Relaxed structures from a DFT study of benzotriazole adsorbed on amorphous SiO2 with 2.1 OSiMe3 and 2.1 OH per nm²

They can include metastable forms and reference structures, such as a clean host or a free molecule. Learned potentials proposed many of the starting structures, and made any amorphous part.

A slab (C15H41N3O60Si32), relaxed in r2SCAN+rVV10 with the first 34 atoms held:
151
Lattice="12.0481 0 0 -0.1842 12.0409 0 0 0 35" pbc="T T F"
H 6.495 8.504 5
H 1.397 2.37 5.221
H 5.891 4.253 5.189
H 11.44 11.547 5.236
O 0.269 11.591 5.618
O 0.771 2.226 5.933
O 8.161 3.645 6.092
H 10.633 4.226 6.212
Si 6.606 3.958 6.436
Si 6.571 8.685 6.449
Si 0.771 0.764 6.654
O 7.192 10.182 6.744
H 2.94 4.14 6.884
Si 9.444 3.98 7.027
O 5.941 2.668 7.147
O 7.549 7.546 7.092
O 5.076 8.57 7.086
O 2.237 0.405 7.21
O 6.488 5.182 7.481
O 9.145 0.083 7.704
O 11.695 0.874 7.784
O 9.067 5.368 7.81
O 3.884 10.753 7.875
O 9.703 2.679 7.951
Si 7.654 6.183 7.968
Si 7.948 10.878 8
Si 3.326 0.06 8.346
Si 10.2 1.178 8.301
Si 4.285 9.267 8.312
O 8.806 9.659 8.647
O 2.967 8.441 8.835
O 6.863 11.426 9.101
O 5.329 9.28 9.562
O 2.308 11.819 9.685
Si 3.008 4.301 8.332
O 3.021 5.897 8.471
O 4.474 1.162 8.661
Si 5.363 2.517 8.666
O 4.373 3.742 8.988
O 1.794 3.617 9.164
O 7.308 6.467 9.514
Si 2.854 7.025 9.582
O 6.527 2.639 9.8
O 10.357 1.101 9.901
Si 9.179 9.472 10.218
O 1.414 6.795 10.294
O 10.669 10.007 10.45
O 11.73 3.278 10.578
O 4.129 7.044 10.597
Si 1.296 3.326 10.681
O 9.004 7.967 10.748
Si 7.105 11.508 10.701
O 9.049 3.173 10.77
Si 10.456 2.356 10.935
Si 4.989 8.396 10.925
O 7.972 0.876 11.005
Si 7.611 2.448 10.995
Si 7.678 7.051 10.968
Si 1.996 0.304 11.123
O 8.152 10.356 11.113
O 1.97 1.935 11.217
O 0.304 11.84 11.313
O 6.419 7.941 11.527
O 1.689 4.582 11.665
Si 11.446 10.59 11.734
O 5.853 11.388 11.727
Si 1.161 6.126 11.755
O 4.03 9.272 11.893
O 8.014 5.886 12.007
O 0.337 9.364 12.213
O 11.693 6.172 12.333
O 2.723 11.618 12.254
O 10.752 1.776 12.409
O 7.099 2.762 12.502
O 1.934 7.171 12.754
O 10.388 11.167 12.838
Si 3.351 10.293 12.951
Si 1.143 8.494 13.316
Si 10.287 0.632 13.441
Si 5.897 11.377 13.371
O 9.349 4.225 13.488
Si 8.553 5.648 13.521
H 7.868 10.268 13.474
O 8.71 0.873 13.695
Si 7.428 1.873 13.842
Si 11.253 6.561 13.876
O 9.66 6.813 13.888
O 2.275 9.501 13.881
O 7.016 10.328 13.92
O 6.191 0.819 13.97
O 4.511 10.791 13.951
H 9.885 4.043 14.267
O 0.005 7.929 14.325
H 1.97 3.362 14.622
O 7.349 5.65 14.567
O 11.099 0.767 14.818
O 11.665 5.387 14.892
H 7.072 6.411 15.129
O 7.542 2.726 15.177
H 2.662 6.281 15.164
H 6.191 9.237 15.223
H 0.553 2.596 15.34
H 9.891 9.885 15.426
H 4.486 3.019 15.515
C 1.376 3.287 15.537
H 5.141 4.663 15.578
H 0.845 10.585 15.786
Si 0.746 4.96 16.043
N 5.817 8.711 16.013
H 8.639 11.004 15.988
C 5.039 3.731 16.134
C 2.127 6.206 16.114
C 9.641 10.621 16.196
H 2.015 2.851 16.308
N 6.297 7.479 16.261
Si 10.902 11.991 16.269
H 1.768 7.201 16.388
H 1.491 0.068 16.548
Si 6.702 3.036 16.579
H 4.165 11.054 16.555
C 0.558 11.31 16.552
H 5.95 0.693 16.814
H 2.858 5.899 16.868
H 4.447 3.932 17.03
H 8.042 5.057 17.048
C 4.947 9.075 16.988
H 9.599 10.089 17.151
C 4.178 10.213 17.235
H 9.731 1.732 17.29
N 5.774 7.006 17.345
C 6.482 1.399 17.455
H 0.613 10.801 17.517
C 10.641 1.198 17.575
C 7.741 4.175 17.614
H 10.996 4.288 17.611
H 7.442 0.949 17.721
H 11.436 1.937 17.7
C 11.886 4.917 17.668
C 4.931 7.96 17.848
H 8.638 3.667 17.977
H 11.561 5.922 17.95
H 5.904 1.511 18.377
C 3.42 10.193 18.388
H 10.465 0.727 18.544
H 0.471 4.534 18.472
H 7.177 4.524 18.482
H 2.814 11.057 18.63
C 4.143 7.952 19.002
C 3.398 9.083 19.259
H 4.131 7.092 19.66
H 2.778 9.126 20.146

A slab (C15H41N3O60Si32), relaxed in r2SCAN+rVV10 with the first 34 atoms held:
151
Lattice="12.0481 0 0 -0.1842 12.0409 0 0 0 35" pbc="T T F"
H 6.495 8.504 5
H 1.397 2.37 5.221
H 5.891 4.253 5.189
H 11.44 11.547 5.236
O 0.269 11.591 5.618
O 0.771 2.226 5.933
O 8.161 3.645 6.092
H 10.633 4.226 6.212
Si 6.606 3.958 6.436
Si 6.571 8.685 6.449
Si 0.771 0.764 6.654
O 7.192 10.182 6.744
H 2.94 4.14 6.884
Si 9.444 3.98 7.027
O 5.941 2.668 7.147
O 7.549 7.546 7.092
O 5.076 8.57 7.086
O 2.237 0.405 7.21
O 6.488 5.182 7.481
O 9.145 0.083 7.704
O 11.695 0.874 7.784
O 9.067 5.368 7.81
O 3.884 10.753 7.875
O 9.703 2.679 7.951
Si 7.654 6.183 7.968
Si 7.948 10.878 8
Si 3.326 0.06 8.346
Si 10.2 1.178 8.301
Si 4.285 9.267 8.312
O 8.806 9.659 8.647
O 2.967 8.441 8.835
O 6.863 11.426 9.101
O 5.329 9.28 9.562
O 2.308 11.819 9.685
Si 3.018 4.295 8.329
O 3.022 5.892 8.444
O 4.471 1.163 8.66
Si 5.364 2.514 8.664
O 4.389 3.748 8.989
O 1.815 3.589 9.157
O 7.321 6.426 9.532
Si 2.845 7.013 9.564
O 6.538 2.613 9.792
O 10.338 1.093 9.907
Si 9.2 9.481 10.219
O 1.397 6.761 10.251
O 10.67 10.031 10.53
O 11.745 3.253 10.551
O 4.135 7.018 10.565
Si 1.313 3.31 10.677
O 9.004 7.967 10.717
Si 7.1 11.489 10.7
O 9.046 3.176 10.766
Si 10.458 2.361 10.925
Si 4.961 8.388 10.902
Si 7.611 2.442 10.995
Si 7.663 7.082 10.961
Si 2.013 0.283 11.143
O 7.936 0.86 11.083
O 8.171 10.362 11.105
O 1.979 1.917 11.225
O 0.326 11.821 11.401
O 6.408 7.989 11.49
O 1.705 4.575 11.642
Si 1.161 6.118 11.734
O 5.841 11.287 11.693
Si 11.396 10.627 11.849
O 3.973 9.234 11.852
O 7.944 6.031 12.145
O 11.701 6.119 12.332
O 2.774 11.602 12.255
O 10.704 1.858 12.43
O 0.197 9.383 12.426
O 7.109 2.807 12.494
O 1.938 7.21 12.664
O 10.316 11.298 12.895
Si 3.366 10.251 12.952
Si 5.944 11.261 13.336
Si 1.148 8.456 13.376
H 8.027 10.433 13.409
Si 10.285 0.768 13.541
Si 8.267 6.393 13.713
Si 7.321 1.892 13.837
H 4.156 2.869 13.817
H 4.841 4.496 13.772
O 9.723 7.108 13.771
O 7.168 10.299 13.833
O 6.204 0.729 13.867
O 8.738 1.106 13.912
Si 11.227 6.525 13.862
O 2.286 9.485 13.885
O 4.582 10.655 13.928
H 7.161 8.357 14.026
O 7.15 7.427 14.309
H 1.898 0.036 14.445
C 4.401 3.741 14.43
O 0.132 7.746 14.406
O 8.363 5.102 14.632
H 7.779 4.331 14.721
H 3.469 4.158 14.818
O 11.37 5.261 14.823
O 11.16 0.913 14.866
H 5.363 7.336 15.01
O 7.034 2.85 15.103
H 11.137 9.915 15.065
C 1.776 0.236 15.51
N 3.412 7.017 15.625
N 4.601 7.654 15.606
H 2.134 1.253 15.69
Si 5.554 3.29 15.816
Si 12.041 0.077 16.007
H 1.273 3.366 16.126
C 11.235 10.367 16.052
H 2.239 11.588 16.058
H 4.766 0.966 16.206
H 10.1 2.909 16.309
H 6.422 5.551 16.404
H 1.874 5.001 16.46
Si 11.474 4.972 16.462
N 2.644 7.579 16.504
C 4.622 8.658 16.517
H 6.571 9.616 16.474
H 10.247 10.334 16.522
H 11.896 9.721 16.634
C 1.123 4.258 16.739
C 4.945 1.852 16.818
C 10.117 3.796 16.945
H 9.15 4.292 16.86
C 5.939 4.725 16.929
C 5.583 9.586 16.917
H 10.351 7.09 17.093
H 0.072 7.244 17.143
C 3.338 8.608 17.089
H 4.007 2.109 17.317
H 5.015 5.105 17.374
C 11.28 6.584 17.37
H 5.672 1.593 17.591
C 11.772 0.835 17.682
H 0.088 1.86 17.74
H 6.602 4.416 17.741
H 1.289 3.989 17.786
C 5.2 10.467 17.909
H 10.718 0.831 17.965
H 10.246 3.469 17.98
C 2.966 9.513 18.087
H 5.909 11.206 18.259
H 0.27 0.243 18.424
H 11.256 6.417 18.45
H 1.978 9.475 18.53
C 3.911 10.438 18.482
H 3.668 11.159 19.253

A slab (C15H41N3O60Si32), relaxed in r2SCAN+rVV10 with the first 34 atoms held:
151
Lattice="12.0481 0 0 -0.1842 12.0409 0 0 0 35" pbc="T T F"
H 6.495 8.504 5
H 1.397 2.37 5.221
H 5.891 4.253 5.189
H 11.44 11.547 5.236
O 0.269 11.591 5.618
O 0.771 2.226 5.933
O 8.161 3.645 6.092
H 10.633 4.226 6.212
Si 6.606 3.958 6.436
Si 6.571 8.685 6.449
Si 0.771 0.764 6.654
O 7.192 10.182 6.744
H 2.94 4.14 6.884
Si 9.444 3.98 7.027
O 5.941 2.668 7.147
O 7.549 7.546 7.092
O 5.076 8.57 7.086
O 2.237 0.405 7.21
O 6.488 5.182 7.481
O 9.145 0.083 7.704
O 11.695 0.874 7.784
O 9.067 5.368 7.81
O 3.884 10.753 7.875
O 9.703 2.679 7.951
Si 7.654 6.183 7.968
Si 7.948 10.878 8
Si 3.326 0.06 8.346
Si 10.2 1.178 8.301
Si 4.285 9.267 8.312
O 8.806 9.659 8.647
O 2.967 8.441 8.835
O 6.863 11.426 9.101
O 5.329 9.28 9.562
O 2.308 11.819 9.685
Si 3.016 4.294 8.33
O 3.035 5.891 8.451
O 4.475 1.159 8.66
Si 5.365 2.511 8.664
O 4.382 3.738 8.993
O 1.802 3.602 9.154
O 7.303 6.455 9.518
Si 2.859 7.016 9.565
O 6.543 2.611 9.788
O 10.34 1.101 9.907
Si 9.189 9.469 10.216
O 1.415 6.773 10.26
O 10.668 10.012 10.486
O 11.737 3.264 10.571
O 4.138 7.028 10.578
Si 1.306 3.317 10.675
O 9.002 7.96 10.728
Si 7.1 11.487 10.701
O 9.042 3.168 10.8
Si 10.457 2.355 10.942
Si 4.971 8.394 10.915
Si 7.604 2.433 11.002
Si 7.663 7.071 10.96
Si 1.991 0.291 11.13
O 7.949 0.854 11.069
O 8.153 10.341 11.11
O 1.971 1.923 11.215
O 0.299 11.833 11.346
O 6.408 7.965 11.519
O 1.718 4.575 11.642
Si 1.182 6.118 11.732
O 5.84 11.308 11.701
Si 11.399 10.618 11.793
O 3.986 9.254 11.864
O 7.976 5.942 12.053
O 11.715 6.137 12.307
O 0.238 9.386 12.349
O 2.721 11.607 12.259
O 10.726 1.825 12.436
O 7.055 2.771 12.49
O 1.943 7.196 12.697
O 10.304 11.253 12.832
Si 3.341 10.271 12.947
Si 1.14 8.471 13.346
H 7.842 10.142 13.316
Si 5.907 11.292 13.344
Si 10.266 0.705 13.501
Si 8.407 5.992 13.625
Si 7.324 1.879 13.837
H 5.24 4.662 13.777
O 9.729 6.922 13.807
O 6.174 0.749 13.902
O 8.722 1.06 13.864
Si 11.282 6.501 13.856
O 2.275 9.485 13.886
O 7.086 10.315 13.89
O 4.522 10.731 13.932
H 4.134 3.312 13.979
O 8.827 4.508 14.085
O 0.089 7.809 14.379
C 4.657 4.109 14.517
H 6.333 6.549 14.52
O 7.287 6.721 14.526
H 8.271 4.043 14.73
O 11.139 0.763 14.842
O 11.628 5.262 14.796
H 3.911 4.796 14.923
H 6.229 8.838 15.098
O 7.127 2.794 15.155
H 10.497 9.654 15.155
N 4.817 7.394 15.439
H 0.645 2.572 15.642
H 1.285 10.982 15.583
N 5.453 8.554 15.689
H 9.062 10.509 15.732
Si 5.724 3.41 15.874
H 1.961 3.72 15.916
C 10.109 10.283 15.958
H 4.569 1.22 16.076
Si 11.097 11.845 16.202
C 1.002 3.365 16.302
N 3.849 7.24 16.284
Si 11.835 4.769 16.361
C 0.854 11.493 16.447
H 9.759 3.416 16.493
H 1.606 0.371 16.608
H 6.877 5.482 16.629
C 4.874 9.2 16.726
C 4.868 2.017 16.759
H 1.436 6.5 16.904
H 10.123 9.686 16.875
C 10.176 4.265 17.038
H 9.47 5.096 16.959
H 5.909 11.084 17.04
C 6.305 4.678 17.096
C 3.836 8.333 17.116
H 3.969 2.383 17.262
H 1.177 2.937 17.292
C 0.482 6.191 17.337
H 11.859 7.054 17.332
H 1.013 10.847 17.314
C 5.122 10.415 17.364
H 9.537 1.028 17.464
H 5.523 1.587 17.522
C 10.576 0.741 17.648
H 5.442 5.136 17.586
H 11.14 1.65 17.858
H 6.93 4.214 17.864
H 10.243 3.987 18.093
C 3.018 8.654 18.204
H 0.656 5.901 18.377
C 4.298 10.718 18.429
H 10.596 0.117 18.545
H 2.222 7.992 18.517
C 3.269 9.848 18.848
H 4.44 11.652 18.958
H 2.658 10.136 19.695

A slab (C15H41N3O60Si32), relaxed in r2SCAN+rVV10 with the first 34 atoms held:
151
Lattice="12.0481 0 0 -0.1842 12.0409 0 0 0 35" pbc="T T F"
H 6.495 8.504 5
H 1.397 2.37 5.221
H 5.891 4.253 5.189
H 11.44 11.547 5.236
O 0.269 11.591 5.618
O 0.771 2.226 5.933
O 8.161 3.645 6.092
H 10.633 4.226 6.212
Si 6.606 3.958 6.436
Si 6.571 8.685 6.449
Si 0.771 0.764 6.654
O 7.192 10.182 6.744
H 2.94 4.14 6.884
Si 9.444 3.98 7.027
O 5.941 2.668 7.147
O 7.549 7.546 7.092
O 5.076 8.57 7.086
O 2.237 0.405 7.21
O 6.488 5.182 7.481
O 9.145 0.083 7.704
O 11.695 0.874 7.784
O 9.067 5.368 7.81
O 3.884 10.753 7.875
O 9.703 2.679 7.951
Si 7.654 6.183 7.968
Si 7.948 10.878 8
Si 3.326 0.06 8.346
Si 10.2 1.178 8.301
Si 4.285 9.267 8.312
O 8.806 9.659 8.647
O 2.967 8.441 8.835
O 6.863 11.426 9.101
O 5.329 9.28 9.562
O 2.308 11.819 9.685
Si 3.017 4.295 8.33
O 3.02 5.892 8.445
O 4.471 1.163 8.66
Si 5.363 2.515 8.665
O 4.388 3.748 8.989
O 1.814 3.589 9.158
O 7.321 6.427 9.531
Si 2.845 7.013 9.564
O 6.538 2.613 9.794
O 10.338 1.094 9.907
Si 9.2 9.481 10.219
O 1.399 6.763 10.255
O 10.67 10.033 10.53
O 11.745 3.253 10.554
O 4.136 7.017 10.564
Si 1.313 3.31 10.678
O 9.005 7.968 10.716
Si 7.1 11.489 10.7
O 9.045 3.175 10.77
Si 10.458 2.359 10.927
Si 4.962 8.387 10.902
Si 7.61 2.441 10.997
Si 7.664 7.081 10.96
Si 2.014 0.283 11.143
O 7.937 0.86 11.082
O 8.17 10.361 11.106
O 1.98 1.917 11.225
O 0.327 11.821 11.402
O 6.409 7.988 11.491
O 1.706 4.575 11.643
Si 1.163 6.118 11.737
O 5.841 11.289 11.694
Si 11.398 10.626 11.849
O 3.974 9.233 11.852
O 7.947 6.027 12.141
O 11.702 6.12 12.334
O 2.777 11.602 12.252
O 10.704 1.854 12.431
O 0.201 9.38 12.42
O 7.107 2.803 12.497
O 1.941 7.207 12.67
O 10.321 11.294 12.898
Si 3.367 10.252 12.95
Si 5.944 11.258 13.338
Si 1.15 8.456 13.377
H 8.019 10.414 13.388
Si 10.285 0.764 13.543
Si 8.271 6.382 13.71
Si 7.322 1.888 13.84
H 4.163 2.968 13.818
H 4.912 4.565 13.782
O 9.722 7.107 13.771
O 7.166 10.293 13.827
O 6.203 0.726 13.872
O 8.736 1.1 13.91
Si 11.228 6.527 13.863
O 2.285 9.488 13.884
O 4.581 10.655 13.929
H 7.139 8.327 14.027
O 7.144 7.399 14.315
H 1.895 0.05 14.407
C 4.441 3.826 14.437
O 0.131 7.751 14.406
O 8.384 5.085 14.62
H 7.798 4.316 14.717
H 3.525 4.276 14.826
O 11.377 5.266 14.827
O 11.153 0.913 14.872
H 5.322 7.268 15.025
O 7.043 2.847 15.107
H 11.155 9.93 15.077
C 1.789 0.277 15.468
H 2.129 1.305 15.614
N 4.59 7.636 15.628
N 3.364 7.071 15.677
Si 5.576 3.322 15.822
Si 0.019 0.094 16
H 2.276 11.657 16.023
H 1.304 3.407 16.146
C 11.292 10.374 16.063
H 4.735 1.014 16.184
H 10.128 2.914 16.319
H 6.498 5.556 16.436
H 6.681 9.505 16.413
Si 11.483 4.99 16.468
H 1.882 5.051 16.471
N 2.642 7.705 16.547
C 4.68 8.665 16.505
H -0.057 9.735 16.607
H 10.328 10.32 16.578
C 4.918 1.893 16.804
C 1.14 4.301 16.753
H 9.165 4.291 16.863
C 5.699 9.548 16.864
C 10.136 3.803 16.953
C 5.996 4.735 16.951
H 10.339 7.103 17.08
H 0.058 7.272 17.148
C 3.403 8.709 17.091
H 3.974 2.167 17.285
H 5.082 5.131 17.402
C 11.27 6.605 17.367
H 5.622 1.614 17.592
C 11.818 0.857 17.676
H 0.124 1.887 17.724
H 1.308 4.04 17.802
H 6.652 4.4 17.758
C 5.376 10.488 17.823
H 10.768 0.844 17.975
H 10.264 3.48 17.989
C 3.094 9.669 18.058
H 6.131 11.198 18.138
H 0.333 0.275 18.412
H 11.235 6.441 18.448
C 4.094 10.554 18.409
H 2.111 9.705 18.511
H 3.899 11.318 19.151

A slab (C9H36O60Si32), relaxed in r2SCAN+rVV10 with the first 34 atoms held:
137
Lattice="12.0481 0 0 -0.1842 12.0409 0 0 0 31" pbc="T T F"
H 6.495 8.504 5
H 1.397 2.37 5.221
H 5.891 4.253 5.189
H 11.44 11.547 5.236
O 0.269 11.591 5.618
O 0.771 2.226 5.933
O 8.161 3.645 6.092
H 10.633 4.226 6.212
Si 6.606 3.958 6.436
Si 6.571 8.685 6.449
Si 0.771 0.764 6.654
O 7.192 10.182 6.744
H 2.94 4.14 6.884
Si 9.444 3.98 7.027
O 5.941 2.668 7.147
O 7.549 7.546 7.092
O 5.076 8.57 7.086
O 2.237 0.405 7.21
O 6.488 5.182 7.481
O 9.145 0.083 7.704
O 11.695 0.874 7.784
O 9.067 5.368 7.81
O 3.884 10.753 7.875
O 9.703 2.679 7.951
Si 7.654 6.183 7.968
Si 7.948 10.878 8
Si 3.326 0.06 8.346
Si 10.2 1.178 8.301
Si 4.285 9.267 8.312
O 8.806 9.659 8.647
O 2.967 8.441 8.835
O 6.863 11.426 9.101
O 5.329 9.28 9.562
O 2.308 11.819 9.685
Si 3.016 4.296 8.329
O 3.015 5.892 8.451
O 4.47 1.164 8.66
Si 5.363 2.515 8.664
O 4.387 3.748 8.989
O 1.812 3.591 9.156
O 7.321 6.436 9.529
Si 2.848 7.016 9.568
O 6.536 2.611 9.792
O 10.339 1.096 9.907
Si 9.2 9.48 10.216
O 1.402 6.772 10.266
O 10.671 10.037 10.512
O 11.742 3.259 10.552
O 4.138 7.02 10.569
Si 1.31 3.31 10.675
O 9.011 7.968 10.716
Si 7.1 11.484 10.701
O 9.04 3.175 10.769
Si 10.455 2.364 10.924
Si 4.967 8.389 10.906
Si 7.607 2.438 10.996
Si 7.669 7.081 10.963
Si 2.012 0.286 11.142
O 7.936 0.857 11.08
O 8.174 10.359 11.106
O 1.979 1.92 11.222
O 0.323 11.828 11.387
O 6.412 7.987 11.497
O 1.706 4.573 11.643
Si 1.166 6.115 11.74
O 5.844 11.273 11.696
O 3.968 9.24 11.844
Si 11.395 10.633 11.829
O 7.967 6.019 12.126
O 11.709 6.122 12.347
O 2.761 11.609 12.267
O 10.706 1.859 12.427
O 0.204 9.383 12.391
O 7.095 2.792 12.493
O 1.942 7.198 12.688
Si 3.366 10.256 12.948
O 10.32 11.295 12.881
Si 5.95 11.234 13.341
Si 1.143 8.467 13.353
H 7.993 10.318 13.372
Si 10.284 0.762 13.529
H 4.191 2.744 13.73
H 4.769 4.415 13.715
Si 8.287 6.303 13.712
Si 7.318 1.876 13.834
O 9.725 7.069 13.793
O 7.152 10.259 13.841
O 6.211 0.705 13.866
O 8.74 1.103 13.91
Si 11.239 6.532 13.875
O 2.282 9.483 13.876
O 4.574 10.655 13.933
H 7.029 8.139 14.163
C 4.365 3.625 14.354
O 7.136 7.208 14.399
O 0.132 7.778 14.406
O 8.503 4.933 14.5
H 3.393 3.962 14.721
H 7.835 4.272 14.74
O 11.175 0.903 14.847
O 11.455 5.291 14.856
H 1.631 11.767 14.851
O 7.014 2.821 15.107
H 10.956 9.797 15.129
Si 5.513 3.247 15.77
C 1.372 11.982 15.888
C 10.761 10.352 16.047
H 1.989 0.913 16.139
H 1.144 3.174 16.074
H 9.676 10.459 16.144
Si 11.574 12.023 16.107
H 4.701 0.945 16.175
H 6.193 5.593 16.22
H 9.939 3.089 16.37
H 1.946 4.7 16.466
Si 11.546 4.97 16.482
H 1.858 11.229 16.511
C 1.103 4.053 16.723
C 4.91 1.82 16.794
C 5.839 4.746 16.813
H 9.169 4.574 16.924
H 11.103 9.73 16.878
C 10.072 3.969 17.002
H 0.382 7.196 17.15
H 10.667 7.165 17.208
H 3.988 2.09 17.316
H 4.92 5.056 17.317
C 11.568 6.583 17.418
H 5.648 1.537 17.548
H 6.584 4.533 17.584
C 11.318 0.793 17.72
H 10.237 0.897 17.84
H 11.765 1.782 17.818
H 1.238 3.723 17.756
H 10.176 3.635 18.038
H 11.686 0.176 18.544
H 11.599 6.401 18.496
